Relaxed structures from a DFT study of these cases:
- HfCl4 adsorbed on a full inhibitor layer of butanethiol (bound by BuSH → C4H9* + S* + ½ H2; 2.7 per nm²), less one molecule per cell, on bare W(110)
- the reaction [S]* + HfCl4 → Cl* + [S]HfCl3* at a full inhibitor layer of butanethiol (bound by BuSH → C4H9* + S* + ½ H2; 2.7 per nm²) on bare W(110)
- the reaction HfCl4 → HfCl3* + Cl* at a full inhibitor layer of butanethiol (bound by BuSH → C4H9* + S* + ½ H2; 2.7 per nm²), less one molecule per cell, on bare W(110)
- HfCl4 adsorbed on a full inhibitor layer of butanethiol (bound by BuSH → C4H9* + S* + ½ H2; 2.7 per nm²) on bare W(110)
- the reaction HfCl4 → HfCl3* + Cl* at a full inhibitor layer of butanethiol (bound by BuSH → C4H9* + S* + ½ H2; 2.7 per nm²) on bare W(110)

They can include metastable forms and reference structures, such as a clean host or a free molecule. Learned potentials proposed many of the starting structures, and made any amorphous part.

A slab (C16Cl4H36HfS4W84), relaxed in r2SCAN+rVV10 with the first 42 atoms held:
145
Lattice="12.9382 0 0 -5.9863 11.47 0 0 0 27.5" pbc="T T F"
W 3.862 0.273 6
W 11.586 0.819 6
W 6.373 1.365 6
W 1.159 1.912 6
W 8.883 2.458 6
W 3.669 3.004 6
W -1.545 3.55 6
W 6.179 4.096 6
W 0.965 4.643 6
W 8.69 5.189 6
W 3.476 5.735 6
W -1.738 6.281 6
W 5.986 6.827 6
W 0.772 7.374 6
W 8.497 7.92 6
W 3.283 8.466 6
W -1.931 9.012 6
W 5.793 9.558 6
W 0.579 10.104 6
W -4.635 10.651 6
W 3.09 11.197 6
W 0 0 8.235
W 7.724 0.546 8.235
W 2.51 1.092 8.235
W 10.235 1.639 8.235
W 5.021 2.185 8.235
W -0.193 2.731 8.235
W 7.531 3.277 8.235
W 2.317 3.823 8.235
W 10.042 4.37 8.235
W 4.828 4.916 8.235
W -0.386 5.462 8.235
W 7.338 6.008 8.235
W 2.124 6.554 8.235
W -3.09 7.101 8.235
W 4.635 7.647 8.235
W -0.579 8.193 8.235
W 7.145 8.739 8.235
W 1.931 9.285 8.235
W -3.283 9.832 8.235
W 4.441 10.378 8.235
W -0.772 10.924 8.235
W -1.536 3.537 10.413
W 0.574 10.114 10.445
W 3.869 0.266 10.472
W 11.588 0.82 10.473
W 6.368 1.363 10.467
W 1.163 1.906 10.479
W 8.883 2.451 10.477
W 3.671 2.985 10.494
W 6.185 4.108 10.492
W 0.977 4.636 10.461
W 8.704 5.194 10.464
W 3.473 5.752 10.495
W -1.742 6.284 10.492
W 5.969 6.834 10.464
W 0.769 7.37 10.48
W 8.483 7.917 10.481
W 3.268 8.472 10.459
W -1.945 9.004 10.493
W 5.784 9.556 10.475
W -4.628 10.658 10.497
W 3.089 11.203 10.472
W 7.787 0.515 12.645
W -0.198 2.739 12.623
W 7.547 3.238 12.632
W 10.054 4.317 12.598
W 4.78 4.88 12.649
W -0.427 5.449 12.634
W 7.136 8.751 12.638
W 1.915 9.245 12.603
W 4.457 10.407 12.637
W -0.778 10.925 12.621
W 2.578 1.087 12.696
W 10.274 1.627 12.696
W 5.082 2.205 12.722
W 2.345 3.873 12.652
W 7.331 6.059 12.693
W 2.092 6.56 12.706
W -3.118 7.102 12.714
W 4.626 7.704 12.727
W -0.59 8.264 12.654
W -3.341 9.792 12.738
W -5.951 11.445 12.674
C 9.47 0.362 14.39
C 4.381 0.894 14.397
S 1.395 2.462 14.406
S 8.515 4.682 14.384
S 5.647 6.254 14.433
S -1.392 6.813 14.413
C 2.725 7.922 14.419
C -5.08 9.953 14.435
H 10.577 2.311 14.584
H 5.518 2.825 14.613
H 1.604 5.961 14.566
H 2.253 8.936 14.628
H 8.373 0.219 14.652
H 3.314 0.741 14.69
H -2.813 9.871 14.699
H -5.669 10.882 14.709
H 3.952 10.855 14.717
H -1.118 11.383 14.69
H 3.756 8.053 14.814
H 7.201 9.133 14.821
C 10.025 1.512 15.216
C 4.945 2.026 15.238
C 1.974 6.864 15.207
C -3.803 9.958 15.278
H 1.021 7.281 15.543
H 9.196 2.102 15.62
H 4.125 2.609 15.667
H 11.853 0.59 15.847
H 6.759 1.051 15.791
H -3.824 7.879 15.82
H -3.703 10.932 15.766
H 3.577 5.643 15.964
C 11.028 1.153 16.297
C 5.948 1.589 16.295
H -0.907 3.067 16.318
C -3.727 8.848 16.321
C 2.713 6.19 16.352
H 7.001 3.476 16.451
H 1.418 4.468 16.506
H -1.564 8.849 16.452
H 10.537 0.477 17.008
H 5.454 0.864 16.952
C 11.549 2.384 17.022
H 3.123 6.971 17.007
H -4.588 8.951 16.989
C 6.497 2.756 17.101
C 1.8 5.268 17.145
C -2.43 8.919 17.115
Cl 5.364 8.961 17.165
Cl 1.686 9.93 17.244
H 10.732 2.925 17.507
H 0.943 5.814 17.548
H 5.696 3.284 17.624
H -2.36 9.86 17.668
H -0.658 2.117 17.786
H 7.217 2.413 17.848
H -2.363 8.1 17.834
H 2.331 4.809 17.98
Hf 3.55 9.424 18.511
Cl 4.04 11.24 19.839
Cl 3.1 7.648 19.904

A slab (C16Cl4H36HfS4W84), relaxed in r2SCAN+rVV10 with the first 42 atoms held:
145
Lattice="12.9382 0 0 -5.9863 11.47 0 0 0 27.5" pbc="T T F"
W 3.862 0.273 6
W 11.586 0.819 6
W 6.373 1.365 6
W 1.159 1.912 6
W 8.883 2.458 6
W 3.669 3.004 6
W -1.545 3.55 6
W 6.179 4.096 6
W 0.965 4.643 6
W 8.69 5.189 6
W 3.476 5.735 6
W -1.738 6.281 6
W 5.986 6.827 6
W 0.772 7.374 6
W 8.497 7.92 6
W 3.283 8.466 6
W -1.931 9.012 6
W 5.793 9.558 6
W 0.579 10.104 6
W -4.635 10.651 6
W 3.09 11.197 6
W 0 0 8.235
W 7.724 0.546 8.235
W 2.51 1.092 8.235
W 10.235 1.639 8.235
W 5.021 2.185 8.235
W -0.193 2.731 8.235
W 7.531 3.277 8.235
W 2.317 3.823 8.235
W 10.042 4.37 8.235
W 4.828 4.916 8.235
W -0.386 5.462 8.235
W 7.338 6.008 8.235
W 2.124 6.554 8.235
W -3.09 7.101 8.235
W 4.635 7.647 8.235
W -0.579 8.193 8.235
W 7.145 8.739 8.235
W 1.931 9.285 8.235
W -3.283 9.832 8.235
W 4.441 10.378 8.235
W -0.772 10.924 8.235
W -1.537 3.538 10.413
W 0.575 10.113 10.445
W 3.871 0.266 10.47
W 11.587 0.821 10.472
W 6.368 1.362 10.467
W 1.163 1.907 10.477
W 8.883 2.45 10.477
W 3.67 2.985 10.493
W 6.185 4.109 10.492
W 0.977 4.636 10.462
W 8.704 5.195 10.466
W 3.473 5.752 10.496
W -1.742 6.284 10.492
W 5.969 6.834 10.467
W 0.77 7.369 10.482
W 8.482 7.917 10.482
W 3.268 8.471 10.461
W -1.944 9.005 10.491
W 5.784 9.557 10.475
W -4.628 10.66 10.494
W 3.09 11.201 10.473
W 7.789 0.514 12.647
W -0.197 2.74 12.62
W 7.548 3.232 12.63
W 10.054 4.317 12.596
W 4.78 4.874 12.649
W -0.43 5.451 12.635
W 7.138 8.748 12.638
W 1.915 9.243 12.607
W 4.458 10.404 12.637
W -0.778 10.926 12.62
W 2.577 1.089 12.691
W 10.278 1.626 12.696
W 5.084 2.202 12.721
W 2.344 3.872 12.651
W 7.331 6.059 12.698
W 2.094 6.559 12.711
W -3.118 7.106 12.715
W 4.627 7.7 12.729
W -0.592 8.262 12.655
W -3.34 9.794 12.733
W -5.949 11.446 12.67
C 9.481 0.359 14.393
C 4.379 0.89 14.391
S 1.393 2.458 14.405
S 8.512 4.671 14.379
S 5.639 6.242 14.439
S -1.399 6.815 14.416
C 2.712 7.925 14.435
C -5.07 9.97 14.419
H 10.587 2.308 14.578
H 5.538 2.801 14.625
H 1.65 5.932 14.57
H 2.239 8.936 14.649
H 8.383 0.22 14.651
H 3.311 0.743 14.681
H -2.804 9.883 14.691
H -5.668 10.893 14.698
H 3.963 10.852 14.718
H -1.128 11.374 14.682
H 3.742 8.049 14.828
H 7.215 9.143 14.804
C 10.038 1.509 15.216
C 4.948 2.011 15.242
C 1.961 6.858 15.211
C -3.796 9.986 15.265
H 0.984 7.25 15.505
H 9.211 2.1 15.62
H 4.132 2.602 15.667
H -3.696 10.965 15.741
H 11.88 0.612 15.839
H 6.729 0.983 15.819
H -3.848 7.917 15.837
H 3.598 5.754 16.068
C 11.049 1.16 16.297
C 5.931 1.553 16.31
H -0.912 3.092 16.284
C -3.732 8.891 16.321
H 7.044 3.401 16.437
H 1.507 4.407 16.445
C 2.673 6.231 16.403
H -1.578 8.844 16.488
H 10.575 0.479 17.012
H 5.408 0.854 16.973
C 11.562 2.409 17
Cl 5.385 8.932 16.978
H -4.599 9.034 16.982
C 6.509 2.715 17.098
C 1.782 5.224 17.116
H 2.956 7.039 17.086
C -2.452 8.946 17.137
H 10.743 2.945 17.488
H 0.858 5.694 17.465
H 5.72 3.285 17.596
Cl 7.88 5.957 17.649
H -2.371 9.895 17.674
H -0.632 2.163 17.759
H 7.207 2.372 17.865
H -2.419 8.139 17.87
H 2.289 4.793 17.981
Hf 6.349 7.453 18.48
Cl 4.679 6.257 19.52
Cl 7.42 8.719 20.078

A slab (C16H36S4W84), relaxed in r2SCAN+rVV10 with the first 42 atoms held:
140
Lattice="12.9382 0 0 -5.9863 11.47 0 0 0 25" pbc="T T F"
W 3.862 0.273 6
W 11.586 0.819 6
W 6.373 1.365 6
W 1.159 1.912 6
W 8.883 2.458 6
W 3.669 3.004 6
W -1.545 3.55 6
W 6.179 4.096 6
W 0.965 4.643 6
W 8.69 5.189 6
W 3.476 5.735 6
W -1.738 6.281 6
W 5.986 6.827 6
W 0.772 7.374 6
W 8.497 7.92 6
W 3.283 8.466 6
W -1.931 9.012 6
W 5.793 9.558 6
W 0.579 10.104 6
W -4.635 10.651 6
W 3.09 11.197 6
W 0 0 8.235
W 7.724 0.546 8.235
W 2.51 1.092 8.235
W 10.235 1.639 8.235
W 5.021 2.185 8.235
W -0.193 2.731 8.235
W 7.531 3.277 8.235
W 2.317 3.823 8.235
W 10.042 4.37 8.235
W 4.828 4.916 8.235
W -0.386 5.462 8.235
W 7.338 6.008 8.235
W 2.124 6.554 8.235
W -3.09 7.101 8.235
W 4.635 7.647 8.235
W -0.579 8.193 8.235
W 7.145 8.739 8.235
W 1.931 9.285 8.235
W -3.283 9.832 8.235
W 4.441 10.378 8.235
W -0.772 10.924 8.235
W -1.534 3.535 10.409
W 0.574 10.114 10.445
W 3.87 0.267 10.471
W 11.588 0.82 10.471
W 6.369 1.365 10.47
W 1.163 1.905 10.476
W 8.881 2.451 10.478
W 3.671 2.985 10.495
W 6.186 4.107 10.493
W 0.977 4.637 10.464
W 8.704 5.195 10.46
W 3.473 5.752 10.496
W -1.743 6.284 10.494
W 5.967 6.834 10.462
W 0.769 7.369 10.482
W 8.484 7.915 10.484
W 3.267 8.473 10.46
W -1.946 9.002 10.493
W 5.784 9.556 10.474
W -4.627 10.657 10.496
W 3.089 11.203 10.471
W 7.788 0.518 12.646
W -0.197 2.739 12.62
W 7.553 3.248 12.638
W 10.063 4.307 12.584
W -0.43 5.45 12.642
W 7.134 8.753 12.636
W 1.915 9.247 12.603
W 4.456 10.408 12.633
W -0.78 10.925 12.621
W 2.579 1.084 12.695
W 10.276 1.624 12.697
W 5.084 2.203 12.724
W 2.343 3.871 12.651
W 4.779 4.88 12.651
W 7.321 6.059 12.684
W 2.094 6.559 12.711
W -3.122 7.085 12.73
W 4.624 7.703 12.728
W -0.591 8.265 12.653
W -3.339 9.788 12.736
W -5.948 11.447 12.669
C 9.479 0.356 14.392
C 4.38 0.89 14.399
S 1.392 2.456 14.405
S 8.559 4.745 14.375
S 5.649 6.256 14.434
S -1.374 6.838 14.421
C 2.723 7.926 14.43
C -5.092 9.956 14.431
H 10.583 2.303 14.591
H 5.522 2.819 14.608
H 1.635 5.947 14.571
H 2.246 8.936 14.642
H 8.382 0.218 14.651
H 3.313 0.735 14.691
H -2.831 9.836 14.715
H 3.959 10.847 14.712
H -5.668 10.894 14.702
H -1.119 11.38 14.691
H 3.756 8.059 14.819
H 7.173 9.146 14.815
C 10.042 1.499 15.224
C 4.945 2.023 15.236
C 1.984 6.857 15.215
C -3.822 9.941 15.285
H 1.021 7.258 15.543
H 9.217 2.084 15.642
H 4.126 2.611 15.661
H 11.89 0.6 15.81
H 6.748 1.034 15.804
H -3.874 7.861 15.813
H -3.711 10.912 15.779
H 3.6 5.667 15.984
C 11.061 1.13 16.29
C 5.947 1.596 16.299
H -0.914 3.068 16.308
C -3.787 8.825 16.324
H 7.029 3.47 16.396
C 2.725 6.196 16.37
H 1.456 4.444 16.47
H -1.633 8.804 16.534
H 10.597 0.43 16.993
H 5.444 0.897 16.977
C 11.576 2.365 17.016
H 3.098 6.983 17.035
H 8.266 8.929 16.962
C 6.515 2.778 17.069
C 1.818 5.238 17.129
C -2.521 8.879 17.165
H 10.763 2.882 17.53
H 0.946 5.757 17.535
H 5.722 3.335 17.573
H -2.462 9.817 17.724
H -0.602 2.106 17.756
H 7.229 2.451 17.827
H -2.488 8.057 17.881
H 2.348 4.767 17.959

A slab (C16Cl4H36HfS4W84), relaxed in r2SCAN+rVV10 with the first 42 atoms held:
145
Lattice="12.9382 0 0 -5.9863 11.47 0 0 0 27.5" pbc="T T F"
W 3.862 0.273 6
W 11.586 0.819 6
W 6.373 1.365 6
W 1.159 1.912 6
W 8.883 2.458 6
W 3.669 3.004 6
W -1.545 3.55 6
W 6.179 4.096 6
W 0.965 4.643 6
W 8.69 5.189 6
W 3.476 5.735 6
W -1.738 6.281 6
W 5.986 6.827 6
W 0.772 7.374 6
W 8.497 7.92 6
W 3.283 8.466 6
W -1.931 9.012 6
W 5.793 9.558 6
W 0.579 10.104 6
W -4.635 10.651 6
W 3.09 11.197 6
W 0 0 8.235
W 7.724 0.546 8.235
W 2.51 1.092 8.235
W 10.235 1.639 8.235
W 5.021 2.185 8.235
W -0.193 2.731 8.235
W 7.531 3.277 8.235
W 2.317 3.823 8.235
W 10.042 4.37 8.235
W 4.828 4.916 8.235
W -0.386 5.462 8.235
W 7.338 6.008 8.235
W 2.124 6.554 8.235
W -3.09 7.101 8.235
W 4.635 7.647 8.235
W -0.579 8.193 8.235
W 7.145 8.739 8.235
W 1.931 9.285 8.235
W -3.283 9.832 8.235
W 4.441 10.378 8.235
W -0.772 10.924 8.235
W -1.542 3.545 10.445
W 0.984 4.638 10.449
W 0.569 10.1 10.45
W 3.874 0.264 10.469
W 11.58 0.83 10.466
W 6.369 1.357 10.46
W 1.17 1.911 10.479
W 8.895 2.464 10.48
W 3.689 3.011 10.482
W 6.181 4.108 10.492
W 8.706 5.183 10.479
W 3.478 5.75 10.49
W -1.746 6.275 10.471
W 5.97 6.825 10.503
W 0.767 7.372 10.48
W 8.463 7.929 10.48
W 3.264 8.46 10.453
W -1.936 9.01 10.486
W 5.787 9.554 10.477
W -4.637 10.656 10.478
W 3.088 11.196 10.465
W 7.804 0.498 12.622
W 2.531 1.119 12.613
W -0.207 2.741 12.638
W 7.507 3.187 12.603
W 2.351 3.874 12.634
W -0.375 5.439 12.593
W -3.134 7.173 12.631
W 1.905 9.231 12.612
W 4.437 10.403 12.62
W -0.77 10.914 12.629
W 6.951 11.441 12.646
W 10.278 1.651 12.704
W 5.088 2.127 12.721
W 10.037 4.404 12.716
W 4.806 4.814 12.71
W 7.389 5.996 12.726
W 2.11 6.559 12.735
W 4.597 7.691 12.706
W -0.627 8.214 12.664
W 7.147 8.748 12.691
W -3.349 9.847 12.765
C 9.482 0.35 14.388
S 1.469 2.429 14.381
S -1.616 6.489 14.357
C -5.048 10.175 14.444
S 8.291 4.415 14.485
S 6.234 7.269 14.454
C 2.63 7.926 14.489
C 4.966 0.839 14.612
H 10.627 2.289 14.569
H -2.762 10.183 14.621
H -5.591 11.159 14.631
H -0.961 11.16 14.599
H 8.399 0.214 14.669
H 1.652 5.925 14.65
H 2.175 8.958 14.652
H 3.974 10.84 14.695
H 3.635 8.024 14.929
H 3.957 0.951 15.032
H 7.245 9.452 14.963
C 10.067 1.485 15.207
Cl 4.898 4.426 15.234
C -3.745 10.227 15.234
H 6.858 1.724 15.287
C 1.805 6.908 15.251
H 0.784 7.274 15.377
H 9.256 2.087 15.626
C 5.981 1.22 15.713
H -3.762 8.154 15.693
H -3.632 11.208 15.704
H 11.921 0.593 15.794
H 0.861 10.726 15.851
C -3.627 9.091 16.236
C 11.091 1.125 16.271
H -0.892 3.07 16.282
H -1.466 9.028 16.263
H 5.514 1.953 16.372
C 6.429 0.011 16.534
H 1.661 4.412 16.533
Hf 6.878 5.531 16.467
H 3.425 6.181 16.461
C 2.378 6.451 16.586
H -4.457 9.166 16.947
H 10.629 0.428 16.978
C 11.595 2.369 16.99
C -2.3 9.08 16.97
H -0.439 11.014 16.977
H 8.295 0.879 17.238
C 1.597 5.29 17.181
Cl 9.056 5.997 17.222
H 0.54 5.542 17.302
H 2.358 7.317 17.258
H 10.775 2.887 17.495
C 7.429 0.341 17.632
H -2.233 8.218 17.632
H -2.181 9.981 17.576
H -0.588 2.118 17.737
Cl 5.777 7.182 17.746
Cl 6.563 3.796 18.002
H 1.805 10.902 18.118
H 1.995 5.013 18.158
H 6.981 0.977 18.395

A slab (C16H36S4W84), relaxed in r2SCAN+rVV10 with the first 42 atoms held:
140
Lattice="12.9382 0 0 -5.9863 11.47 0 0 0 25" pbc="T T F"
W 3.862 0.273 6
W 11.586 0.819 6
W 6.373 1.365 6
W 1.159 1.912 6
W 8.883 2.458 6
W 3.669 3.004 6
W -1.545 3.55 6
W 6.179 4.096 6
W 0.965 4.643 6
W 8.69 5.189 6
W 3.476 5.735 6
W -1.738 6.281 6
W 5.986 6.827 6
W 0.772 7.374 6
W 8.497 7.92 6
W 3.283 8.466 6
W -1.931 9.012 6
W 5.793 9.558 6
W 0.579 10.104 6
W -4.635 10.651 6
W 3.09 11.197 6
W 0 0 8.235
W 7.724 0.546 8.235
W 2.51 1.092 8.235
W 10.235 1.639 8.235
W 5.021 2.185 8.235
W -0.193 2.731 8.235
W 7.531 3.277 8.235
W 2.317 3.823 8.235
W 10.042 4.37 8.235
W 4.828 4.916 8.235
W -0.386 5.462 8.235
W 7.338 6.008 8.235
W 2.124 6.554 8.235
W -3.09 7.101 8.235
W 4.635 7.647 8.235
W -0.579 8.193 8.235
W 7.145 8.739 8.235
W 1.931 9.285 8.235
W -3.283 9.832 8.235
W 4.441 10.378 8.235
W -0.772 10.924 8.235
W -1.537 3.537 10.414
W 0.572 10.113 10.444
W 3.873 0.274 10.459
W 11.589 0.819 10.48
W 6.366 1.367 10.467
W 1.158 1.901 10.479
W 8.882 2.453 10.477
W 3.668 2.986 10.502
W 6.182 4.112 10.496
W 0.98 4.634 10.466
W 8.705 5.192 10.463
W 3.474 5.751 10.497
W -1.737 6.277 10.489
W 5.973 6.844 10.473
W 0.77 7.366 10.481
W 8.477 7.905 10.466
W 3.263 8.474 10.453
W -1.943 8.999 10.481
W 5.789 9.556 10.49
W -4.638 10.651 10.501
W 3.088 11.206 10.469
W 7.774 0.523 12.642
W -0.209 2.738 12.618
W 7.54 3.239 12.634
W 10.051 4.322 12.599
W -0.427 5.445 12.646
W 1.907 9.245 12.602
W -3.291 9.786 12.62
W 4.429 10.422 12.624
W -0.772 10.922 12.621
W 2.582 1.054 12.694
W 10.267 1.63 12.706
W 5.07 2.204 12.73
W 2.341 3.862 12.652
W 4.786 4.894 12.658
W 7.349 6.075 12.679
W 2.096 6.56 12.713
W -3.118 7.112 12.702
W 4.605 7.719 12.706
W -0.589 8.256 12.657
W 7.133 8.794 12.73
W -5.929 11.423 12.71
C 9.458 0.364 14.399
C 4.361 0.865 14.399
S 1.37 2.407 14.393
S 8.501 4.671 14.381
S 5.682 6.34 14.413
S -1.414 6.825 14.419
C 2.709 7.922 14.438
H 8.358 0.224 14.65
H 10.571 2.305 14.598
H 5.458 2.821 14.619
H 1.615 5.944 14.56
H 2.222 8.928 14.648
H 3.298 0.669 14.695
C 7.445 9.912 14.651
H 3.935 10.856 14.721
H -1.113 11.362 14.681
H 3.739 8.059 14.826
H -3.263 9.926 14.767
H 7.158 10.997 14.793
C 10.007 1.512 15.229
C 4.903 2.005 15.242
C 1.974 6.846 15.214
H 6.634 9.409 15.203
C -4.176 9.694 15.389
H 9.177 2.108 15.619
H 1.013 7.24 15.557
H -4.075 8.631 15.625
H 4.069 2.573 15.667
H 6.742 1.085 15.81
H 11.828 0.596 15.881
H 3.603 5.647 15.94
C 10.999 1.154 16.324
C 5.916 1.608 16.305
H -0.937 3.072 16.318
C 2.731 6.165 16.348
H 1.944 0.125 16.397
H 6.916 3.526 16.428
H 1.465 4.411 16.429
H -1.852 10.315 16.745
C -4.007 10.529 16.657
H 10.505 0.481 17.034
H 5.439 0.885 16.976
C 11.522 2.397 17.032
H 3.11 6.94 17.024
C 6.429 2.805 17.089
C 1.837 5.19 17.1
H -4.875 10.345 17.3
C -2.721 10.195 17.398
H 10.708 2.945 17.513
H 0.972 5.699 17.531
H 5.61 3.32 17.597
H -2.726 9.156 17.737
H -0.68 2.14 17.795
H 7.154 2.501 17.847
H 2.38 4.7 17.91
H -2.579 10.835 18.271

A slab (C16Cl4H36HfS4W84), relaxed in r2SCAN+rVV10 with the first 42 atoms held:
145
Lattice="12.9382 0 0 -5.9863 11.47 0 0 0 27.5" pbc="T T F"
W 3.862 0.273 6
W 11.586 0.819 6
W 6.373 1.365 6
W 1.159 1.912 6
W 8.883 2.458 6
W 3.669 3.004 6
W -1.545 3.55 6
W 6.179 4.096 6
W 0.965 4.643 6
W 8.69 5.189 6
W 3.476 5.735 6
W -1.738 6.281 6
W 5.986 6.827 6
W 0.772 7.374 6
W 8.497 7.92 6
W 3.283 8.466 6
W -1.931 9.012 6
W 5.793 9.558 6
W 0.579 10.104 6
W -4.635 10.651 6
W 3.09 11.197 6
W 0 0 8.235
W 7.724 0.546 8.235
W 2.51 1.092 8.235
W 10.235 1.639 8.235
W 5.021 2.185 8.235
W -0.193 2.731 8.235
W 7.531 3.277 8.235
W 2.317 3.823 8.235
W 10.042 4.37 8.235
W 4.828 4.916 8.235
W -0.386 5.462 8.235
W 7.338 6.008 8.235
W 2.124 6.554 8.235
W -3.09 7.101 8.235
W 4.635 7.647 8.235
W -0.579 8.193 8.235
W 7.145 8.739 8.235
W 1.931 9.285 8.235
W -3.283 9.832 8.235
W 4.441 10.378 8.235
W -0.772 10.924 8.235
W -1.549 3.555 10.423
W 0.579 10.106 10.444
W 3.893 0.263 10.456
W 11.588 0.824 10.475
W 6.372 1.356 10.461
W 1.165 1.912 10.463
W 8.883 2.459 10.473
W 3.674 3.016 10.501
W 6.17 4.103 10.513
W 0.975 4.639 10.453
W 8.696 5.195 10.474
W 3.468 5.733 10.52
W -1.743 6.285 10.479
W 5.968 6.828 10.483
W 0.775 7.367 10.482
W 8.48 7.926 10.482
W 3.272 8.47 10.453
W -1.933 9.009 10.482
W 5.796 9.573 10.474
W -4.639 10.655 10.481
W 3.097 11.199 10.47
W 2.54 1.058 12.544
W 7.804 0.503 12.615
W -0.245 2.79 12.592
W 7.505 3.203 12.625
W 10.023 4.354 12.641
W -0.414 5.447 12.631
W 7.174 8.762 12.625
W 1.918 9.231 12.615
W 4.48 10.411 12.642
W -0.758 10.92 12.637
W 0.042 0.033 12.736
W 10.259 1.639 12.688
W 2.304 3.79 12.723
W 4.82 4.889 12.67
W 7.409 6.037 12.746
W 2.099 6.573 12.713
W -3.102 7.139 12.67
W 4.647 7.735 12.682
W -0.588 8.24 12.654
W -3.305 9.852 12.742
W 5.061 2.11 12.81
S 1.155 1.912 14.333
C 9.483 0.336 14.379
S 5.639 6.381 14.416
S -1.443 6.748 14.399
C -5.005 9.959 14.422
S 8.413 4.436 14.489
C 2.632 7.95 14.48
H 10.639 2.251 14.594
Cl 3.984 3.616 14.629
H 1.655 5.927 14.59
H -2.724 10.177 14.586
H -0.713 11.091 14.635
H 8.4 0.185 14.657
C 5.102 0.757 14.67
H 2.128 8.949 14.681
H 3.97 10.821 14.686
H 7.262 10.831 14.699
H 3.652 8.095 14.873
H 7.362 9.106 14.853
H 4.106 0.8 15.126
C 10.069 1.459 15.218
H 7.041 1.586 15.227
C 1.91 6.861 15.242
C -3.706 10.13 15.207
H 0.905 7.196 15.513
H 9.258 2.062 15.636
C 6.118 1.25 15.712
H -3.692 11.128 15.656
H 11.89 0.511 15.824
H -3.516 8.081 15.75
H 5.708 2.145 16.183
H 3.627 5.928 16.155
C -3.436 9.055 16.245
H -1.274 9.223 16.168
C 11.066 1.058 16.293
Hf 7.334 5.927 16.276
H 0.873 10.792 16.331
H -0.879 2.983 16.358
H 1.673 4.338 16.386
C 2.636 6.281 16.449
C 6.452 0.23 16.799
C -2.079 9.184 16.907
H 10.575 0.358 16.978
C 11.59 2.273 17.045
H -4.222 9.099 16.999
C 1.842 5.154 17.095
H 2.8 7.095 17.165
Cl 6.435 7.94 17.166
H -0.457 11.393 17.295
H 8.367 1.082 17.378
H 0.863 5.504 17.432
Cl 6.065 4.393 17.457
Cl 9.363 5.881 17.462
H -2.034 10.089 17.514
H 10.778 2.797 17.555
H -1.893 8.331 17.56
C 7.426 0.771 17.837
H -0.606 1.988 17.792
H 2.373 4.745 17.956
H 7.01 1.645 18.343
H 7.658 0.021 18.594
